Relaxed structures: R-3m RbTmO2(10-14) on I41/amd TiO2(101)

3 cells of RbTmO2(10-14) on 4 of TiO2(101), with [20-2-1] along [010]; the film is strained by +0.3% and +0.1% in the plane and +0.2% along its normal. The learned potential PET-MAD placed the film on the substrate, for up to three pairs of terminations. DFT then relaxed up to 6 Å on each side of the interface, with the rest of the substrate held and the rest of the film rigid, and the same atoms of each slab alone.

The interface (144 O, 24 Rb, 48 Ti and 24 Tm atoms), relaxed in r2SCAN+rVV10:
240
Lattice="-7.5706 0 0 0 -10.2416 0 0 0 53.76" pbc="T T F"
O -3.79 -9.292 6.596
O -0.004 -9.292 6.596
O -5.682 -4.171 6.596
O -1.897 -4.171 6.596
O -5.68 -7.179 7.229
O -1.895 -7.179 7.229
O -3.788 -2.058 7.229
O -0.002 -2.058 7.229
Ti -3.789 -7.681 7.451
Ti -0.004 -7.681 7.451
Ti -5.682 -2.56 7.451
Ti -1.896 -2.56 7.451
O -3.788 -5.726 8.001
O -0.003 -5.726 8.001
Ti -5.687 -5.349 8.018
Ti -1.901 -5.349 8.018
O -5.681 -0.605 8.001
O -1.896 -0.605 8.001
Ti -3.794 -0.228 8.018
Ti -0.009 -0.228 8.018
O -3.787 -8.616 8.96
O -0.002 -8.616 8.96
O -5.68 -3.495 8.96
O -1.895 -3.495 8.96
O -5.679 -5.74 10.057
O -1.894 -5.74 10.057
O -3.787 -0.619 10.057
O -0.001 -0.619 10.057
Ti -7.567 -9.104 10.854
Ti -3.781 -9.104 10.854
Ti -5.674 -3.983 10.854
Ti -1.889 -3.983 10.854
O -5.678 -8.701 10.981
O -1.893 -8.701 10.981
O -3.785 -3.581 10.981
O 0 -3.581 10.981
O -3.785 -7.223 11.536
O 0 -7.223 11.536
O -5.678 -2.102 11.536
O -1.893 -2.102 11.536
Ti -5.678 -6.856 11.682
Ti -1.893 -6.856 11.682
Ti -3.785 -1.735 11.682
Ti 0 -1.735 11.682
O -3.785 -10.133 12.415
O 0 -10.133 12.415
O -5.678 -5.012 12.415
O -1.893 -5.012 12.415
O -5.678 -7.189 13.587
O -1.893 -7.189 13.587
O -3.785 -2.068 13.587
O 0 -2.068 13.587
Ti -5.678 -5.345 14.32
Ti -1.893 -5.345 14.32
Ti -3.785 -0.224 14.32
Ti 0 -0.224 14.32
O -5.678 -10.099 14.466
O -1.893 -10.099 14.466
O -3.785 -4.978 14.466
O 0 -4.978 14.466
O -3.785 -8.622 15.053
O 0 -8.622 15.053
O -5.678 -3.501 15.053
O -1.893 -3.501 15.053
Ti -5.678 -8.255 15.199
Ti -1.893 -8.255 15.199
Ti -3.785 -3.134 15.199
Ti 0 -3.134 15.199
O -5.678 -6.411 15.933
O -1.893 -6.411 15.933
O -3.785 -1.291 15.933
O 0 -1.291 15.933
O -5.678 -8.588 17.104
O -1.893 -8.588 17.104
O -3.785 -3.467 17.104
O 0 -3.467 17.104
Ti -5.678 -6.744 17.837
Ti -1.893 -6.744 17.837
Ti -3.785 -1.623 17.837
Ti 0 -1.623 17.837
O -3.785 -6.377 17.983
O 0 -6.377 17.983
O -5.678 -1.256 17.983
O -1.893 -1.256 17.983
O -3.785 -10.021 18.571
O 0 -10.021 18.571
O -5.678 -4.9 18.571
O -1.893 -4.9 18.571
Ti -5.678 -9.654 18.717
Ti -1.893 -9.654 18.717
Ti -3.785 -4.533 18.717
Ti 0 -4.533 18.717
O -5.678 -7.81 19.45
O -1.893 -7.81 19.45
O -3.785 -2.69 19.45
O 0 -2.69 19.45
O -5.678 -9.987 20.621
O -1.893 -9.987 20.621
O -3.785 -4.866 20.621
O 0 -4.866 20.621
Ti -5.678 -8.143 21.355
Ti -1.893 -8.143 21.355
Ti -3.785 -3.022 21.355
Ti 0 -3.022 21.355
O -7.559 -7.789 21.491
O -3.79 -7.778 21.471
O -5.682 -2.678 21.488
O -1.893 -2.675 21.499
O -1.886 -6.287 22.015
O -5.677 -6.304 22.071
Ti -3.783 -5.915 22.14
Ti -0.007 -5.914 22.15
O -7.565 -1.196 22.103
O -3.794 -1.193 22.052
Ti -5.676 -0.79 22.179
Ti -1.902 -0.796 22.309
O -5.639 -9.259 22.996
O -1.903 -9.219 22.99
O -3.785 -4.14 22.985
O -0.03 -4.141 22.983
O -3.686 -6.38 24.017
O -0.029 -6.363 24.051
O -5.623 -1.261 24.087
O -1.958 -1.21 24.152
Ti -3.797 -4.496 24.94
Ti -0.037 -4.474 24.937
Ti -1.861 -9.77 24.993
Ti -5.695 -9.627 24.98
O -7.553 -9.226 24.997
O -5.687 -4.134 24.967
O -1.927 -4.099 25.112
O -3.759 -9.316 25.187
Ti -7.562 -7.285 25.547
Ti -3.693 -7.333 25.498
Ti -5.712 -2.207 25.595
O -5.654 -7.809 25.76
O -1.85 -7.78 25.82
O -7.54 -2.752 25.842
O -3.882 -2.731 25.984
Ti -1.896 -2.356 26.206
O -7.558 -5.66 26.438
O -3.863 -5.738 26.37
O -5.844 -0.576 26.446
O -1.644 -0.538 26.541
O -1.815 -2.758 27.924
Rb -4.169 -0.704 28.519
Rb -4.285 -4.271 28.58
Rb -4.37 -7.617 28.667
Tm -0.356 -4.421 28.825
Tm -0.331 -0.654 28.77
O -1.85 -9.366 28.931
O -1.871 -5.919 28.927
O -6.604 -2.541 29.031
O -6.568 -9.294 29.121
Tm -0.592 -7.637 29.104
O -6.547 -6.011 29.188
O -0.367 -4.219 31.013
O -0.361 -0.845 30.971
O -0.378 -7.657 31.205
Rb -2.74 -2.526 31.229
Tm -6.478 -2.53 31.273
Tm -6.457 -9.37 31.364
Rb -2.733 -9.375 31.406
Tm -6.456 -5.936 31.383
Rb -2.743 -5.925 31.406
O -5.021 -7.659 31.627
O -5.009 -4.228 31.615
O -5.011 -0.829 31.607
O -6.469 -9.393 33.601
O -6.469 -5.979 33.601
O -6.469 -2.565 33.601
Tm -4.959 -7.63 33.868
Rb -1.172 -7.628 33.869
Tm -4.959 -4.216 33.868
Rb -1.172 -4.214 33.869
Tm -4.959 -0.802 33.868
Rb -1.172 -0.8 33.869
O -3.449 -9.278 34.137
O -3.449 -5.864 34.137
O -3.449 -2.45 34.137
O -4.936 -7.686 36.123
O -4.936 -4.272 36.123
O -4.936 -0.858 36.123
Rb -7.209 -9.335 36.391
Tm -3.425 -9.337 36.39
Rb -7.209 -5.921 36.391
Tm -3.425 -5.923 36.39
Rb -7.209 -2.507 36.391
Tm -3.425 -2.509 36.39
O -1.916 -7.571 36.66
O -1.916 -4.157 36.66
O -1.916 -0.744 36.66
O -3.402 -9.393 38.646
O -3.402 -5.979 38.646
O -3.402 -2.565 38.646
Rb -5.676 -7.628 38.914
Tm -1.891 -7.63 38.913
Rb -5.676 -4.214 38.914
Tm -1.891 -4.216 38.913
Rb -5.676 -0.8 38.914
Tm -1.891 -0.802 38.913
O -0.382 -9.278 39.182
O -0.382 -5.864 39.182
O -0.382 -2.45 39.182
O -1.869 -7.686 41.169
O -1.869 -4.272 41.169
O -1.869 -0.858 41.169
Rb -4.142 -9.335 41.437
Tm -0.358 -9.337 41.436
Rb -4.142 -5.921 41.437
Tm -0.358 -5.923 41.436
Rb -4.142 -2.507 41.437
Tm -0.358 -2.509 41.436
O -6.42 -7.571 41.705
O -6.42 -4.157 41.705
O -6.42 -0.744 41.705
O -0.308 -9.307 43.747
O -0.308 -5.893 43.747
O -0.308 -2.479 43.747
Tm -6.418 -7.602 44.042
Tm -6.418 -4.188 44.042
Tm -6.418 -0.774 44.042
Rb -2.523 -7.606 44.052
Rb -2.523 -4.192 44.052
Rb -2.523 -0.778 44.052
O -4.876 -9.308 44.262
O -4.876 -5.894 44.262
O -4.876 -2.48 44.262
O -6.282 -7.602 46.332
O -6.282 -4.188 46.332
O -6.282 -0.774 46.332
Tm -4.71 -9.307 46.444
Tm -4.71 -5.894 46.444
Tm -4.71 -2.48 46.444
O -3.313 -7.603 46.718
O -3.313 -4.189 46.718
O -3.313 -0.775 46.718
Rb -0.966 -9.308 47.026
Rb -0.966 -5.894 47.026
Rb -0.966 -2.481 47.026

The strained slab of R-3m RbTmO2(10-14) alone (48 O, 24 Rb and 24 Tm atoms), relaxed in r2SCAN+rVV10:
96
Lattice="-7.5706 0 0 0 -10.2416 0 0 0 32" pbc="T T F"
Rb -4.275 -7.655 6.821
Rb -4.274 -4.241 6.824
Rb -4.274 -0.827 6.825
O -1.863 -9.361 7.078
O -1.863 -5.947 7.079
O -1.863 -2.534 7.079
O -6.552 -9.362 7.445
Tm -0.505 -7.654 7.355
O -6.552 -5.948 7.445
Tm -0.505 -4.24 7.355
O -6.552 -2.534 7.446
Tm -0.505 -0.827 7.355
O -0.344 -7.654 9.47
O -0.344 -4.24 9.47
O -0.344 -0.827 9.47
Tm -6.409 -9.361 9.693
Rb -2.726 -9.356 9.69
Tm -6.409 -5.947 9.693
Rb -2.726 -5.942 9.691
Tm -6.409 -2.533 9.693
Rb -2.726 -2.529 9.691
O -4.978 -7.653 9.958
O -4.978 -4.239 9.958
O -4.978 -0.825 9.958
O -6.419 -9.392 11.952
O -6.419 -5.978 11.952
O -6.419 -2.564 11.952
Tm -4.908 -7.629 12.219
Rb -1.122 -7.627 12.22
Tm -4.908 -4.215 12.219
Rb -1.122 -4.213 12.22
Tm -4.908 -0.801 12.219
Rb -1.122 -0.799 12.22
O -3.399 -9.277 12.488
O -3.399 -5.864 12.488
O -3.399 -2.45 12.488
O -4.885 -7.685 14.475
O -4.885 -4.271 14.475
O -4.885 -0.857 14.475
Rb -7.159 -9.334 14.742
Tm -3.374 -9.336 14.742
Rb -7.159 -5.92 14.742
Tm -3.374 -5.922 14.742
Rb -7.159 -2.506 14.742
Tm -3.374 -2.508 14.742
O -1.865 -7.571 15.011
O -1.865 -4.157 15.011
O -1.865 -0.743 15.011
O -3.352 -9.392 16.997
O -3.352 -5.978 16.997
O -3.352 -2.564 16.997
Rb -5.625 -7.627 17.265
Tm -1.841 -7.629 17.264
Rb -5.625 -4.213 17.265
Tm -1.841 -4.215 17.264
Rb -5.625 -0.799 17.265
Tm -1.841 -0.801 17.264
O -0.332 -9.277 17.533
O -0.332 -5.864 17.533
O -0.332 -2.45 17.533
O -1.818 -7.685 19.52
O -1.818 -4.271 19.52
O -1.818 -0.857 19.52
Rb -4.092 -9.334 19.788
Tm -0.307 -9.336 19.787
Rb -4.092 -5.92 19.788
Tm -0.307 -5.922 19.787
Rb -4.092 -2.506 19.788
Tm -0.307 -2.508 19.787
O -6.369 -7.571 20.056
O -6.369 -4.157 20.056
O -6.369 -0.743 20.056
O -0.257 -9.306 22.098
O -0.257 -5.893 22.098
O -0.257 -2.479 22.098
Tm -6.367 -7.601 22.393
Rb -2.472 -7.605 22.404
Tm -6.367 -4.188 22.393
Rb -2.472 -4.191 22.404
Tm -6.367 -0.774 22.393
Rb -2.472 -0.777 22.404
O -4.826 -9.307 22.613
O -4.826 -5.893 22.613
O -4.826 -2.479 22.613
O -6.231 -7.601 24.683
O -6.231 -4.188 24.683
O -6.231 -0.774 24.683
Tm -4.66 -9.307 24.795
Tm -4.66 -5.893 24.795
Tm -4.66 -2.479 24.795
O -3.262 -7.602 25.07
O -3.262 -4.188 25.07
O -3.262 -0.774 25.07
Rb -0.915 -9.308 25.377
Rb -0.915 -5.894 25.377
Rb -0.915 -2.48 25.377
